Relaxed surfaces of OBa4Li2F8 (P4/mmm)

Miller indices refer to the conventional cell with roughly a = 4.2 Å, c = 13.7 Å. A slab's termination, or an adsorbate's site, needn't be the most stable one. Unless it was free, the lattice is the bulk crystal's, which may come from another functional.

A (001) slab (4 Ba, 8 F, 2 Li and 1 O atoms), relaxed in r2SCAN with the first 6 atoms held:
15
Lattice="4.1326 0 0 0 4.1326 0 0 0 28.6531" pbc="T T F"
Ba 2.066 2.066 11.951
F 2.066 0 13.588
F 0 2.066 13.588
Ba 0 0 15.224
F 2.066 0 16.86
F 0 2.066 16.86
O 0 0 7.849
Ba 2.066 2.066 7.954
Li 0 0 9.651
F 2.066 0 10.298
F 0 2.066 10.298
Ba 2.066 2.066 18.501
F 2.066 0 20.106
F 0 2.066 20.106
Li 0 0 20.498
